Relaxed point defects in CuTaN2 (R-3m)

Each is one defect in a periodic cell, named by the atoms that it adds and removes. Nearby atoms may have rearranged, and its site needn't be the most stable one. Unless it was free, the lattice is the bulk crystal's, which may come from another functional.

Ta in place of one N atom (Cu18N35Ta19, charge +7, atomic moments summing to 0.6 μB), loosely relaxed in r2SCAN:
72
Lattice="-3.1393 -7.2499 5.7961 -7.8482 -0.9062 -5.7961 0 -9.0623 -5.7961" pbc="T T T"
Ta -6.209 -10.95 -8.629
Ta -7.89 -7.988 -8.436
N -6.29 -9.074 -7.746
N -3.282 -9.022 -7.697
N -9.47 -14.491 -7.607
N -7.849 -11.714 -7.649
N -7.922 -6.279 -7.536
Cu -6.384 -9.084 -5.864
Cu -9.491 -14.325 -5.762
Cu -4.67 -11.73 -5.808
Cu -7.926 -11.634 -5.768
Cu -3.212 -9.134 -5.812
Cu -4.681 -6.409 -5.76
Cu -9.355 -9.092 -5.727
Cu -7.939 -6.452 -5.699
Cu -6.28 -4.473 -5.714
Cu -0.644 -8.867 -5.44
N -6.318 -3.518 -4.079
N -6.32 -14.439 -3.977
N -4.777 -11.793 -3.961
N -6.309 -8.97 -3.989
N -3.133 -3.518 -3.976
N -9.547 -14.378 -3.902
N -7.89 -11.795 -3.901
N -1.586 -11.759 -3.89
N -3.074 -9.066 -3.944
N -9.459 -9.036 -3.86
N -4.741 -6.418 -3.913
N -1.537 -6.381 -3.911
N -7.865 -6.359 -3.846
Ta -8.011 -15.474 -3.209
Ta -4.724 -4.549 -3.157
Ta -3.207 -12.694 -3.084
Ta -7.793 -9.974 -3.11
Ta -4.73 -9.95 -3.123
Ta -1.62 -4.527 -3.1
Ta -9.436 -7.162 -2.954
Ta -9.388 -12.654 -2.749
Ta -1.741 -10.038 -2.668
Ta -6.252 -7.204 -2.707
Ta -3.163 -7.205 -2.685
Ta -7.938 -4.525 -2.713
Ta -6.329 -12.631 -2.591
Ta -3.062 -1.838 -2.636
N -6.287 -10.786 -1.867
N -3.159 -5.359 -1.886
N -6.232 -5.347 -1.87
N -4.758 -2.74 -1.872
N -7.89 -13.608 -1.805
N -4.718 -13.64 -1.83
N -3.243 -10.898 -1.812
N -4.709 -8.194 -1.794
N -1.563 -8.166 -1.797
N -1.574 -2.725 -1.777
N -9.353 -10.761 -1.615
N -7.892 -8.236 -1.642
Ta -9.243 -9.107 -0.426
Cu -4.697 -13.575 0.032
Cu -6.166 -10.929 -0.021
Cu -3.141 -10.847 0.049
Cu -7.077 -7.62 0.042
Cu -3.128 -5.489 -0.015
Cu -6.264 -5.291 -0.022
Cu -4.616 -8.133 0.07
Cu -1.749 -2.648 0.068
N -8.187 -8.14 1.524
N -3.1 -10.808 1.923
N -4.705 -8.16 1.947
N -3.175 -5.512 1.874
Ta -4.944 -6.259 2.827
Ta -3.17 -9.056 2.865
N -2.877 -7.4 4.41

Ta in place of one Cu atom (Cu17N36Ta19, charge +4), loosely relaxed in r2SCAN:
72
Lattice="-3.1393 -7.2499 5.7961 -7.8482 -0.9062 -5.7961 0 -9.0623 -5.7961" pbc="T T T"
N -7.636 -9.637 -10.214
Ta -6.374 -10.727 -9.148
Ta -7.895 -8.144 -8.698
N -7.788 -11.698 -7.72
N -6.347 -9.187 -7.721
N -3.1 -9.053 -7.625
N -7.786 -6.394 -7.643
N -9.612 -14.772 -7.436
Cu -8.912 -14.216 -5.761
Cu -7.837 -11.733 -5.817
Cu -4.678 -11.733 -5.76
Cu -6.291 -9.16 -5.837
Cu -3.266 -9.176 -5.784
Cu -9.371 -9.089 -5.819
Cu -7.959 -6.385 -5.794
Cu -6.099 -3.679 -5.82
Cu -4.74 -6.296 -5.746
N -9.305 -14.504 -3.951
N -9.397 -9.145 -3.957
N -6.303 -9.054 -3.966
N -1.559 -6.306 -3.956
N -6.314 -3.654 -3.991
N -6.322 -14.465 -3.9
N -4.744 -11.888 -3.897
N -7.745 -11.808 -3.925
N -1.61 -11.81 -3.855
N -3.08 -9.168 -3.947
N -4.782 -6.383 -3.912
N -7.834 -6.294 -3.941
N -3.12 -3.618 -3.9
Ta -9.335 -7.296 -3.174
Ta -9.396 -12.703 -3.128
Ta -4.799 -9.964 -3.115
Ta -3.15 -7.295 -3.114
Ta -3.152 -12.718 -3.011
Ta -4.63 -4.502 -2.95
Ta -7.726 -4.454 -2.892
Ta -7.89 -15.433 -2.673
Ta -6.315 -12.715 -2.717
Ta -7.878 -10 -2.673
Ta -6.242 -7.254 -2.664
Ta -3.218 -1.87 -2.681
Ta -1.712 -10.073 -2.588
Ta -1.563 -4.563 -2.605
N -4.683 -8.229 -1.87
N -1.566 -8.151 -1.892
N -3.184 -5.516 -1.85
N -7.895 -13.589 -1.782
N -3.169 -10.999 -1.759
N -9.427 -10.915 -1.846
N -6.222 -10.862 -1.808
N -7.909 -8.141 -1.848
N -6.34 -5.419 -1.786
N -4.697 -2.81 -1.807
N -1.528 -2.717 -1.759
N -4.606 -13.821 -1.654
Ta -3.144 -14.903 -0.577
Cu -6.275 -10.914 0.046
Cu -7.737 -8.166 0.002
Cu -4.763 -8.131 -0.02
Cu -3.021 -5.485 -0.018
Cu -5.248 -13.368 0.07
Cu -3.079 -10.89 0.067
Cu -6.275 -5.554 0.051
Cu -1.695 -2.874 0.081
N -4.689 -8.22 1.835
N -3.151 -5.478 1.832
N -3.197 -10.898 1.9
N -7.761 -8.149 1.857
Ta -4.807 -6.42 2.648
Ta -3.164 -9.126 2.863
N -3.152 -7.273 4.009
